Relaxed structures: I41/amd ZrSiO4(100) on R3m GeTe(11-20)

2 cells of ZrSiO4(100) on 3 of GeTe(11-20), with [001] along [2-201]; the film is strained by +1.8% and −3.4% in the plane and +0.4% along its normal. The learned potential PET-MAD placed the film on the substrate, for up to three pairs of terminations. DFT then relaxed up to 6 Å on each side of the interface, with the rest of the substrate held and the rest of the film rigid, and the same atoms of each slab alone.

The interface (33 Ge, 96 O, 24 Si, 33 Te and 24 Zr atoms), relaxed in r2SCAN+rVV10:
210
Lattice="0.281 6.0019 0 -12.9585 0 0 0 0 56" pbc="T T F"
Te -8.854 2.761 7.139
Te -4.534 2.761 7.139
Te -0.215 2.761 7.139
Ge -8.939 0.068 7.409
Ge -4.619 0.068 7.409
Ge -0.3 0.068 7.409
Ge -10.879 2.937 9.02
Ge -6.559 2.937 9.02
Ge -2.24 2.937 9.02
Te -10.875 5.783 9.213
Te -6.555 5.783 9.213
Te -2.236 5.783 9.213
Te -8.817 2.795 11.406
Te -4.497 2.795 11.406
Te -0.178 2.795 11.406
Ge -8.726 0.078 11.485
Ge -4.406 0.078 11.485
Ge -0.087 0.078 11.485
Ge -10.677 2.988 13.47
Ge -6.358 2.988 13.47
Ge -2.038 2.988 13.47
Te -10.825 5.795 13.47
Te -6.506 5.795 13.47
Te -2.186 5.795 13.47
Te -8.806 2.794 15.558
Te -4.487 2.794 15.558
Te -0.167 2.794 15.558
Ge -8.377 5.989 15.558
Ge -4.057 5.989 15.558
Ge 0.262 5.989 15.558
Ge -10.677 2.988 17.646
Ge -6.358 2.988 17.646
Ge -2.038 2.988 17.646
Te -10.825 5.795 17.646
Te -6.506 5.795 17.646
Te -2.186 5.795 17.646
Te -8.806 2.794 19.734
Te -4.487 2.794 19.734
Te -0.167 2.794 19.734
Ge -8.377 5.989 19.734
Ge -4.057 5.989 19.734
Ge 0.262 5.989 19.734
Ge -10.677 2.988 21.823
Ge -6.358 2.988 21.823
Ge -2.038 2.988 21.823
Te -10.825 5.795 21.823
Te -6.506 5.795 21.823
Te -2.186 5.795 21.823
Ge -0.1 0.018 23.833
Ge -8.675 0.027 23.886
Te -8.8 2.797 23.93
Te -4.493 2.794 23.932
Te -0.194 2.797 23.933
Ge -4.166 5.995 23.894
Ge -6.422 3.004 26.036
Ge -2.173 2.986 25.994
Te -6.459 5.787 25.969
Te -2.316 5.782 25.982
Ge -10.817 2.968 26.121
Te -10.881 5.796 26.067
Ge -8.681 5.899 27.937
Ge -0.316 0.11 27.956
Te -0.14 2.849 28.05
Te -8.896 2.741 28.116
Ge -4.268 5.918 28.059
Te -4.573 2.724 28.233
O -12.713 0.252 29.911
O -6.27 0.304 29.941
O -9.247 5.546 29.919
O -2.859 5.513 29.906
O -1.794 1.723 30.998
O -7.265 4.049 31.001
Si -9.475 0.631 31.119
Si -2.998 0.606 31.092
O -10.653 1.735 31.09
Zr -12.675 2.143 31.119
Zr -6.168 2.109 31.12
Zr -9.343 3.647 31.118
O -11.378 4.041 31.059
O -0.816 4.087 31.115
Si -12.543 5.157 31.101
Si -6.076 5.183 31.093
O -8.258 1.716 31.173
Zr -2.902 3.666 31.151
O -4.894 4.086 31.222
O -4.156 1.716 31.274
O -12.776 0.213 32.334
O -9.257 5.568 32.345
O -6.349 0.191 32.373
O -2.701 5.575 32.35
O -12.645 2.571 33.193
O -6.171 2.556 33.2
O -9.387 3.225 33.197
O -2.875 3.236 33.205
Zr -12.737 0.631 34.428
Zr -6.262 0.634 34.424
O -10.679 1.094 34.417
O -8.279 1.062 34.437
O -4.192 1.093 34.417
O -1.788 1.073 34.428
Si -9.45 2.164 34.422
Si -2.968 2.166 34.423
Si -12.569 3.627 34.423
Si -6.087 3.623 34.418
O -11.342 4.699 34.416
O -7.267 4.716 34.433
O -4.858 4.695 34.419
O -0.781 4.729 34.438
Zr -9.276 5.154 34.431
Zr -2.798 5.161 34.428
O -12.633 2.574 35.648
O -6.154 2.574 35.648
O -9.379 3.219 35.647
O -2.9 3.219 35.647
O -12.764 0.219 36.513
O -6.285 0.219 36.513
O -9.251 5.574 36.514
O -2.771 5.574 36.514
Si -9.463 0.627 37.739
Si -2.984 0.627 37.739
O -10.639 1.725 37.739
O -8.241 1.705 37.741
O -4.159 1.725 37.739
O -1.761 1.705 37.741
Zr -12.657 2.153 37.74
Zr -6.177 2.153 37.74
Zr -9.357 3.638 37.74
Zr -2.878 3.638 37.74
O -11.374 4.071 37.736
O -7.293 4.086 37.742
O -4.895 4.071 37.736
O -0.814 4.086 37.742
Si -12.55 5.166 37.739
Si -6.071 5.166 37.739
O -12.759 0.218 38.965
O -6.28 0.218 38.965
O -9.253 5.575 38.966
O -2.773 5.575 38.966
O -12.631 2.573 39.831
O -6.151 2.573 39.831
O -9.384 3.22 39.831
O -2.904 3.22 39.831
Zr -12.737 0.637 41.057
Zr -6.258 0.637 41.057
O -10.673 1.085 41.06
O -8.275 1.069 41.054
O -4.194 1.085 41.06
O -1.796 1.069 41.054
Si -9.451 2.165 41.056
Si -2.972 2.165 41.056
Si -12.562 3.628 41.057
Si -6.083 3.628 41.057
O -11.34 4.706 41.058
O -7.258 4.726 41.056
O -4.86 4.706 41.058
O -0.779 4.726 41.056
Zr -9.277 5.154 41.057
Zr -2.797 5.154 41.057
O -12.633 2.574 42.283
O -6.154 2.574 42.283
O -9.379 3.219 42.282
O -2.9 3.219 42.282
O -12.764 0.219 43.148
O -6.285 0.219 43.148
O -9.251 5.574 43.149
O -2.771 5.574 43.149
Si -9.465 0.621 44.372
Si -2.986 0.621 44.372
O -10.643 1.717 44.365
O -8.239 1.693 44.373
O -4.164 1.717 44.365
O -1.76 1.693 44.373
Zr -12.656 2.172 44.378
Zr -6.176 2.172 44.378
Zr -9.358 3.62 44.377
Zr -2.879 3.62 44.377
O -11.371 4.077 44.363
O -7.296 4.1 44.374
O -4.891 4.077 44.363
O -0.817 4.1 44.374
Si -12.549 5.171 44.371
Si -6.07 5.171 44.371
O -12.76 0.241 45.592
O -6.281 0.241 45.592
O -9.256 5.552 45.593
O -2.777 5.552 45.593
O -12.609 2.635 46.443
O -6.13 2.635 46.443
O -9.404 3.156 46.443
O -2.925 3.156 46.443
Zr -12.73 0.711 47.63
Zr -6.251 0.711 47.63
Zr -9.284 5.076 47.629
Zr -2.805 5.076 47.629
O -10.633 1.038 47.815
O -8.286 1.046 47.806
O -4.153 1.038 47.815
O -1.807 1.046 47.806
Si -9.445 2.193 47.797
Si -2.966 2.193 47.797
Si -12.569 3.597 47.797
Si -6.089 3.597 47.797
O -7.248 4.746 47.811
O -0.769 4.746 47.811
O -11.381 4.753 47.813
O -4.902 4.753 47.813
O -12.632 2.402 48.859
O -6.153 2.402 48.859
O -9.378 3.386 48.861
O -2.898 3.386 48.861

The strained slab of I41/amd ZrSiO4(100) alone (96 O, 24 Si and 24 Zr atoms), relaxed in r2SCAN+rVV10:
144
Lattice="0.281 6.0019 0 -12.9585 0 0 0 0 32" pbc="T T F"
O -12.737 0.419 6.542
O -6.258 0.419 6.543
O -9.233 5.432 6.542
O -2.754 5.432 6.542
Si -9.45 0.63 7.603
Si -2.97 0.63 7.603
O -10.605 1.779 7.586
O -8.262 1.785 7.588
O -4.126 1.779 7.586
O -1.782 1.785 7.588
O -11.365 4.073 7.587
O -7.23 4.067 7.588
O -4.885 4.073 7.587
O -0.75 4.067 7.588
Si -12.521 5.222 7.603
Si -6.042 5.221 7.603
Zr -12.642 2.11 7.765
Zr -6.162 2.111 7.765
Zr -9.329 3.741 7.765
Zr -2.849 3.741 7.765
O -12.761 0.182 8.954
O -6.282 0.182 8.954
O -9.209 5.67 8.954
O -2.73 5.67 8.954
O -12.61 2.577 9.805
O -6.131 2.577 9.805
O -9.361 3.275 9.804
O -2.881 3.275 9.804
Zr -12.716 0.648 11.023
Zr -6.237 0.648 11.023
O -10.655 1.13 11.025
O -8.246 1.107 11.029
O -4.175 1.13 11.025
O -1.767 1.107 11.028
Si -9.427 2.2 11.025
Si -2.947 2.2 11.025
Si -12.544 3.652 11.026
Si -6.065 3.652 11.026
O -11.316 4.722 11.025
O -7.245 4.745 11.028
O -4.837 4.722 11.025
O -0.766 4.745 11.028
Zr -9.255 5.205 11.023
Zr -2.775 5.205 11.023
O -12.612 2.604 12.25
O -6.133 2.604 12.25
O -9.358 3.249 12.249
O -2.879 3.249 12.249
O -12.743 0.249 13.115
O -6.264 0.249 13.115
O -9.23 5.604 13.115
O -2.75 5.604 13.115
Si -9.442 0.656 14.341
Si -2.963 0.656 14.341
O -8.22 1.735 14.342
O -1.74 1.735 14.342
O -10.618 1.754 14.34
O -4.138 1.754 14.34
Zr -12.636 2.182 14.341
Zr -6.157 2.182 14.341
Zr -9.336 3.668 14.341
Zr -2.857 3.668 14.341
O -11.353 4.1 14.338
O -7.272 4.116 14.344
O -4.874 4.1 14.338
O -0.793 4.116 14.344
Si -12.529 5.196 14.34
Si -6.05 5.196 14.34
O -12.738 0.248 15.566
O -6.259 0.248 15.566
O -9.232 5.605 15.567
O -2.752 5.605 15.567
O -12.61 2.603 16.433
O -6.13 2.603 16.433
O -9.363 3.25 16.432
O -2.883 3.25 16.432
Zr -12.716 0.667 17.659
Zr -6.237 0.667 17.659
O -10.652 1.115 17.662
O -8.254 1.099 17.656
O -4.173 1.115 17.662
O -1.775 1.099 17.656
Si -9.43 2.195 17.658
Si -2.951 2.195 17.658
Si -12.541 3.657 17.659
Si -6.062 3.657 17.659
O -11.319 4.736 17.66
O -4.84 4.736 17.66
O -7.238 4.755 17.658
O -0.758 4.755 17.658
Zr -9.256 5.183 17.659
Zr -2.776 5.183 17.659
O -12.612 2.604 18.885
O -6.133 2.604 18.885
O -9.358 3.249 18.884
O -2.879 3.249 18.884
O -12.743 0.249 19.75
O -6.264 0.249 19.75
O -9.23 5.604 19.751
O -2.75 5.604 19.751
Si -9.444 0.651 20.974
Si -2.965 0.651 20.974
O -10.623 1.747 20.966
O -8.218 1.722 20.974
O -4.143 1.747 20.966
O -1.739 1.722 20.974
Zr -12.635 2.202 20.98
Zr -6.155 2.202 20.98
Zr -9.338 3.65 20.979
Zr -2.858 3.65 20.979
O -11.35 4.106 20.965
O -7.275 4.13 20.976
O -4.87 4.106 20.965
O -0.796 4.13 20.976
Si -12.528 5.201 20.973
Si -6.049 5.201 20.973
O -12.739 0.271 22.194
O -6.26 0.271 22.194
O -9.235 5.582 22.195
O -2.756 5.582 22.195
O -12.588 2.665 23.045
O -6.109 2.665 23.045
O -9.383 3.186 23.044
O -2.904 3.186 23.044
Zr -12.709 0.74 24.232
Zr -6.23 0.74 24.232
Zr -9.263 5.106 24.231
Zr -2.784 5.106 24.231
O -10.612 1.068 24.417
O -8.265 1.076 24.407
O -4.132 1.068 24.417
O -1.786 1.076 24.407
Si -9.424 2.223 24.398
Si -2.945 2.223 24.398
Si -12.548 3.627 24.399
Si -6.068 3.627 24.399
O -11.361 4.783 24.415
O -7.227 4.775 24.413
O -4.881 4.783 24.415
O -0.748 4.775 24.413
O -12.611 2.432 25.461
O -6.132 2.432 25.461
O -9.357 3.416 25.463
O -2.878 3.416 25.463
